Relaxed structures: Pnma NiGe(101) on P42/nmc Zn3P2(101)

4 cells of NiGe(101) on 1 of Zn3P2(101), with [10-1] along [010]; the film is strained by +1.9% and +1.1% in the plane and −0.7% along its normal. The learned potential PET-MAD placed the film on the substrate, for up to three pairs of terminations. DFT then relaxed up to 6 Å on each side of the interface, with the rest of the substrate held and the rest of the film rigid, and the same atoms of each slab alone.

The interface (48 Ge, 48 Ni, 64 P and 96 Zn atoms), relaxed in r2SCAN+rVV10:
256
Lattice="7.9961 0 0 0 13.848 0 0 0 50.4" pbc="T T F"
Zn 3.99 0.078 7.004
Zn 2.076 3.5 7.219
Zn 5.915 3.505 7.231
Zn 7.989 7.026 7.348
P 3.995 2.299 7.429
P 7.993 2.301 7.404
Zn 3.992 6.855 7.42
Zn 2.036 10.293 7.372
Zn 5.957 10.292 7.369
P 1.933 5.781 7.548
P 2.079 12.667 7.484
P 5.908 12.666 7.471
P 6.049 5.785 7.552
P 3.997 9.169 7.584
P 7.995 9.306 7.561
Zn 7.989 12.013 8.542
Zn 1.447 0.809 8.636
Zn 6.541 0.803 8.632
Zn 0.007 4.313 8.679
Zn 3.998 11.918 8.754
Zn 4 2.48 9.8
Zn 2.255 5.923 9.913
Zn 5.741 5.92 9.917
Zn 3.998 8.908 9.931
Zn 7.994 9.009 9.896
P 3.993 4.599 10.83
P 2.04 1.19 10.884
P 5.956 1.19 10.884
P 7.993 4.655 10.917
P 1.964 8.093 10.914
P 6.028 8.093 10.915
P 0 11.59 10.854
P 3.998 11.498 11.009
Zn 0.001 0.025 11.428
Zn 3.998 13.799 11.449
Zn 1.973 10.582 11.55
Zn 6.023 10.582 11.55
Zn 1.739 3.373 11.752
Zn 6.257 3.373 11.752
Zn 0 6.738 11.852
Zn 3.998 4.797 13.161
Zn 2.259 8.162 13.261
Zn 5.737 8.162 13.261
Zn 2.025 0.953 13.463
Zn 5.971 0.953 13.463
Zn 0 11.601 13.596
Zn 3.998 11.52 13.655
P 0 0.041 14.108
P 2.03 3.442 14.114
P 5.967 3.442 14.114
P 1.969 10.366 14.114
P 6.028 10.366 14.114
P 0 6.89 14.161
P 3.998 6.879 14.169
P 3.998 13.814 14.161
Zn 0 2.626 15.049
Zn 3.998 2.542 15.105
Zn 1.738 5.599 15.074
Zn 6.259 5.599 15.074
Zn 0 9.017 15.074
Zn 0 13.609 16.436
Zn 3.998 7.135 16.468
Zn 2.261 10.553 16.467
Zn 5.736 10.553 16.467
Zn 3.998 13.526 16.493
P 0 2.337 17.381
P 3.998 2.263 17.433
P 2.03 5.786 17.428
P 5.967 5.786 17.428
P 0 9.273 17.372
P 3.998 9.261 17.381
P 1.969 12.71 17.428
P 6.028 12.71 17.428
Zn 0 4.632 17.886
Zn 3.998 4.551 17.945
Zn 1.973 1.351 18.079
Zn 6.023 1.351 18.079
Zn 1.739 7.99 18.28
Zn 6.257 7.99 18.28
Zn 0 11.355 18.38
Zn 3.998 9.414 19.689
Zn 2.259 12.779 19.79
Zn 5.737 12.779 19.79
Zn 2.025 5.57 19.991
Zn 5.971 5.57 19.991
Zn 0 2.37 20.124
Zn 3.998 2.289 20.184
P 1.969 1.135 20.642
P 6.028 1.135 20.642
P 0 4.658 20.637
P 2.03 8.059 20.642
P 5.967 8.059 20.642
P 3.998 4.583 20.689
P 0 11.508 20.689
P 3.998 11.496 20.697
Zn 0 7.243 21.577
Zn 3.998 7.16 21.634
Zn 1.738 10.216 21.602
Zn 6.259 10.216 21.602
Zn 0 13.634 21.602
Zn 2.261 1.322 22.996
Zn 5.736 1.322 22.996
Zn 3.998 4.295 23.021
Zn 0 4.378 22.964
Zn 3.998 11.752 22.996
P 0 0.042 23.901
P 3.998 0.03 23.909
P 0 6.955 23.909
P 1.969 3.479 23.956
P 6.028 3.479 23.956
P 3.998 6.88 23.961
P 2.03 10.403 23.956
P 5.967 10.403 23.956
Zn 0 9.249 24.414
Zn 3.998 9.168 24.474
Zn 1.973 5.968 24.607
Zn 6.023 5.968 24.607
Zn 1.739 12.607 24.808
Zn 6.257 12.607 24.808
Zn 0 2.124 24.908
Zn 3.998 0.183 26.218
Zn 2.259 3.548 26.318
Zn 5.737 3.548 26.318
Zn 1.934 10.229 26.512
Zn 3.993 6.928 26.647
Zn 5.959 10.128 26.588
Zn 0.08 6.974 26.66
P 6.037 5.77 27.094
P 6.025 12.632 27.103
P 0.098 2.222 27.219
P 3.963 2.283 27.229
P 3.897 9.217 27.198
P 2.108 12.75 27.196
P 2.038 5.758 27.28
P 7.976 9.219 27.276
Zn 6.202 1.01 27.854
Zn 0.007 4.408 27.932
Zn 0.068 11.904 28.029
Zn 4.076 11.737 28.07
Zn 1.742 0.979 28.443
Zn 5.717 5.822 29.418
Zn 4.114 2.596 29.517
Zn 3.621 8.952 29.52
Zn 2.15 5.991 29.738
Zn 0.066 9.044 29.661
P 5.779 1.012 30.144
P 7.95 4.665 30.207
P 5.705 8.085 30.271
P 0.082 11.488 30.275
P 4.003 11.521 30.406
P 3.99 4.664 30.58
Zn 3.698 13.825 30.936
P 1.687 1.202 30.955
P 1.901 8.067 30.988
Zn 6.143 10.404 31.015
Zn 6.617 2.966 31.14
Zn 7.598 13.621 31.166
Zn 7.618 6.721 31.283
Zn 2.034 10.69 31.432
Zn 1.843 3.536 31.499
Ge 5.19 8.136 32.593
Ge 5.008 4.7 32.713
Ge 5.181 1.101 32.791
Ge 4.866 11.712 32.795
Ni 2.672 1.19 33.152
Ni 2.605 8.303 33.188
Ge 0.192 1.162 33.417
Ge 0.297 4.641 33.444
Ge 0.152 8.184 33.413
Ge 0.354 11.553 33.383
Ni 6.529 2.978 33.518
Ni 6.594 6.336 33.474
Ni 6.533 10.016 33.472
Ni 6.627 13.186 33.498
Ni 2.617 4.57 33.611
Ni 2.642 11.531 33.687
Ge 3.137 6.462 34.911
Ni 4.861 8.09 34.916
Ge 3.177 2.826 34.998
Ni 0.812 2.87 34.967
Ni 4.804 4.652 35.018
Ni 0.805 6.428 34.956
Ni 0.842 9.819 34.97
Ni 0.851 13.302 34.966
Ge 3.18 13.387 35.009
Ni 4.893 1.182 35.074
Ge 3.199 9.767 35.059
Ni 4.836 11.577 35.109
Ge 6.436 2.928 35.805
Ge 6.428 6.383 35.768
Ge 6.435 9.846 35.766
Ge 6.459 13.287 35.801
Ge 0.557 1.172 36.586
Ge 0.577 4.652 36.554
Ge 0.541 8.111 36.592
Ge 0.582 11.556 36.575
Ge 3.817 1.187 37.247
Ge 3.79 4.658 37.203
Ge 3.821 8.091 37.195
Ge 3.792 11.572 37.246
Ni 2.147 2.905 37.311
Ni 2.14 6.394 37.305
Ni 2.149 9.808 37.323
Ni 2.144 13.318 37.321
Ni 6.177 1.183 37.398
Ni 6.141 4.661 37.359
Ni 6.154 8.113 37.364
Ni 6.155 11.56 37.384
Ni 4.447 2.916 38.818
Ni 4.447 6.378 38.818
Ni 4.447 9.84 38.818
Ni 4.447 13.303 38.818
Ni 0.479 1.185 38.888
Ge 6.803 2.914 38.939
Ni 0.479 4.647 38.888
Ge 6.803 6.376 38.939
Ni 0.479 8.109 38.888
Ge 6.803 9.838 38.939
Ni 0.479 11.571 38.888
Ge 6.803 13.3 38.939
Ge 2.049 2.916 39.635
Ge 2.049 6.378 39.635
Ge 2.049 9.84 39.635
Ge 2.049 13.302 39.635
Ge 4.18 1.186 40.45
Ge 4.18 4.648 40.45
Ge 4.18 8.11 40.45
Ge 4.18 11.572 40.45
Ni 5.748 2.918 41.124
Ni 5.748 6.38 41.124
Ni 5.748 9.842 41.124
Ni 5.748 13.304 41.124
Ge 7.437 1.185 41.154
Ge 7.437 4.647 41.154
Ge 7.437 8.109 41.154
Ge 7.437 11.571 41.154
Ni 1.82 1.186 41.275
Ni 1.82 4.648 41.275
Ni 1.82 8.11 41.275
Ni 1.82 11.572 41.275
Ni 0.127 2.916 42.545
Ni 0.127 6.378 42.545
Ni 0.127 9.84 42.545
Ni 0.127 13.302 42.545
Ni 4.193 1.184 42.735
Ni 4.193 4.646 42.735
Ni 4.193 8.108 42.735
Ni 4.193 11.57 42.735
Ge 2.494 2.915 42.846
Ge 2.494 6.377 42.846
Ge 2.494 9.839 42.846
Ge 2.494 13.301 42.846
Ge 5.862 2.911 43.451
Ge 5.862 6.373 43.451
Ge 5.862 9.835 43.451
Ge 5.862 13.297 43.451

The strained slab of Pnma NiGe(101) alone (48 Ge and 48 Ni atoms), relaxed in r2SCAN+rVV10:
96
Lattice="7.9961 0 0 0 13.848 0 0 0 24" pbc="T T F"
Ge 4.603 1.776 6.646
Ge 4.741 8.058 6.643
Ge 4.7 5.011 6.7
Ge 4.204 12.947 6.813
Ge 0.146 1.217 7.209
Ge 0.332 8.042 7.206
Ge 0.084 4.697 7.257
Ge 7.88 11.54 7.298
Ni 6.478 2.916 7.43
Ni 6.483 6.525 7.415
Ni 6.552 9.452 7.418
Ni 2.486 1.102 7.538
Ni 6.417 13.449 7.454
Ni 2.465 4.695 7.607
Ni 2.581 8.055 7.589
Ni 2.303 11.736 7.656
Ni 0.775 2.947 8.834
Ni 0.809 9.887 8.838
Ni 0.805 6.359 8.885
Ge 3.163 9.907 8.892
Ni 4.758 11.688 8.917
Ni 0.685 13.338 8.862
Ni 4.784 1.156 8.975
Ge 3.117 2.911 8.971
Ni 4.833 4.642 9.013
Ni 4.83 8.124 9
Ge 3.167 6.377 9.052
Ge 3.02 13.365 9.169
Ge 6.361 9.883 9.636
Ge 6.385 2.901 9.688
Ge 6.428 6.394 9.691
Ge 6.394 13.31 9.71
Ge 0.49 1.227 10.495
Ge 0.525 4.652 10.506
Ge 0.527 8.146 10.473
Ge 0.504 11.568 10.491
Ge 3.75 1.208 11.201
Ge 3.763 4.657 11.198
Ge 3.772 8.134 11.176
Ge 3.755 11.575 11.17
Ni 6.099 1.195 11.314
Ni 2.084 2.931 11.271
Ni 6.124 4.649 11.3
Ni 2.092 6.402 11.274
Ni 6.129 8.144 11.293
Ni 2.102 9.849 11.26
Ni 6.104 11.572 11.295
Ni 2.038 13.315 11.304
Ni 0.404 1.201 12.834
Ni 4.372 2.933 12.764
Ni 0.404 4.663 12.834
Ni 4.372 6.395 12.764
Ni 0.404 8.125 12.834
Ni 4.372 9.857 12.764
Ni 0.404 11.587 12.834
Ni 4.372 13.319 12.764
Ge 6.728 2.93 12.884
Ge 6.728 6.393 12.884
Ge 6.728 9.854 12.884
Ge 6.728 13.316 12.884
Ge 1.973 2.932 13.581
Ge 1.973 6.394 13.581
Ge 1.973 9.856 13.581
Ge 1.973 13.318 13.581
Ge 4.104 1.202 14.396
Ge 4.104 4.664 14.396
Ge 4.104 8.126 14.396
Ge 4.104 11.588 14.396
Ge 7.362 1.201 15.1
Ni 5.673 2.934 15.07
Ge 7.362 4.663 15.1
Ni 5.673 6.396 15.07
Ge 7.362 8.125 15.1
Ni 5.673 9.858 15.07
Ge 7.362 11.587 15.1
Ni 5.673 13.32 15.07
Ni 1.745 1.202 15.221
Ni 1.745 4.664 15.221
Ni 1.745 8.126 15.221
Ni 1.745 11.588 15.221
Ni 0.052 2.932 16.491
Ni 0.052 6.394 16.491
Ni 0.052 9.856 16.491
Ni 0.052 13.318 16.491
Ni 4.117 1.2 16.68
Ni 4.117 4.662 16.68
Ni 4.117 8.124 16.68
Ni 4.117 11.586 16.68
Ge 2.419 2.931 16.792
Ge 2.419 6.393 16.792
Ge 2.419 9.855 16.792
Ge 2.419 13.317 16.792
Ge 5.786 2.927 17.397
Ge 5.786 6.389 17.397
Ge 5.786 9.851 17.397
Ge 5.786 13.313 17.397
